Relaxed structures: Pnma SnS(100) on Fm-3m MgO(100)

5 cells of SnS(100) on 10 of MgO(100), with [011] along [011]; the film is strained by +4.5% and −4.5% in the plane and +0.1% along its normal. The learned potential PET-MAD placed the film on the substrate, for up to three pairs of terminations. DFT then relaxed up to 6 Å on each side of the interface, with the rest of the substrate held and the rest of the film rigid, and the same atoms of each slab alone.

The strained slab of Pnma SnS(100) alone (40 S and 40 Sn atoms), relaxed in r2SCAN+rVV10:
80
Lattice="5.9181 0 0 0 14.7953 0 0 0 33.6" pbc="T T F"
Sn 5.8 5.48 6.95
Sn 1.065 14.357 6.95
Sn 3.434 2.52 6.95
Sn 2.25 8.438 6.951
Sn 4.617 11.398 6.95
S 0.069 2.899 7.319
S 2.436 5.857 7.319
S 4.803 8.817 7.319
S 1.253 11.777 7.319
S 3.619 14.734 7.319
S 3.037 2.888 9.506
S 5.404 5.847 9.505
S 1.852 8.806 9.506
S 4.219 11.765 9.505
S 0.67 14.724 9.506
Sn 0.483 2.517 9.878
Sn 2.85 5.476 9.878
Sn 5.216 8.435 9.878
Sn 1.665 11.394 9.878
Sn 4.033 14.353 9.878
Sn 4.255 1.827 12.534
Sn 0.704 4.786 12.534
Sn 3.072 7.745 12.534
Sn 5.439 10.704 12.534
Sn 1.888 13.663 12.534
S 1.702 1.451 12.89
S 4.07 4.41 12.89
S 0.519 7.37 12.89
S 2.886 10.329 12.89
S 5.253 13.288 12.89
S 4.663 1.451 15.132
S 1.112 4.41 15.132
S 3.479 7.369 15.132
S 5.846 10.328 15.132
S 2.296 13.287 15.132
Sn 1.296 1.826 15.487
Sn 3.663 4.785 15.487
Sn 0.112 7.744 15.487
Sn 2.479 10.704 15.487
Sn 4.847 13.663 15.487
Sn 3.426 2.515 18.128
Sn 5.793 5.474 18.128
Sn 2.242 8.434 18.128
Sn 4.61 11.393 18.128
Sn 1.059 14.352 18.128
S 0.059 2.897 18.485
S 2.426 5.856 18.485
S 4.794 8.815 18.485
S 1.243 11.774 18.485
S 3.61 14.733 18.485
S 3.023 2.897 20.722
S 5.39 5.856 20.722
S 1.839 8.815 20.722
S 4.206 11.774 20.722
S 0.655 14.733 20.722
Sn 0.469 2.517 21.078
Sn 2.837 5.476 21.078
Sn 5.204 8.435 21.078
Sn 1.653 11.394 21.078
Sn 4.02 14.353 21.078
Sn 4.254 1.807 23.739
Sn 0.703 4.766 23.739
Sn 3.07 7.725 23.739
Sn 5.437 10.684 23.739
Sn 1.886 13.643 23.739
S 1.698 1.439 24.099
S 4.065 4.399 24.099
S 0.514 7.358 24.099
S 2.882 10.317 24.099
S 5.249 13.276 24.099
S 4.663 1.425 26.29
S 1.112 4.384 26.29
S 3.479 7.343 26.29
S 5.847 10.302 26.29
S 2.296 13.261 26.29
Sn 1.3 1.802 26.666
Sn 3.667 4.761 26.666
Sn 0.116 7.72 26.666
Sn 2.484 10.679 26.666
Sn 4.851 13.638 26.666
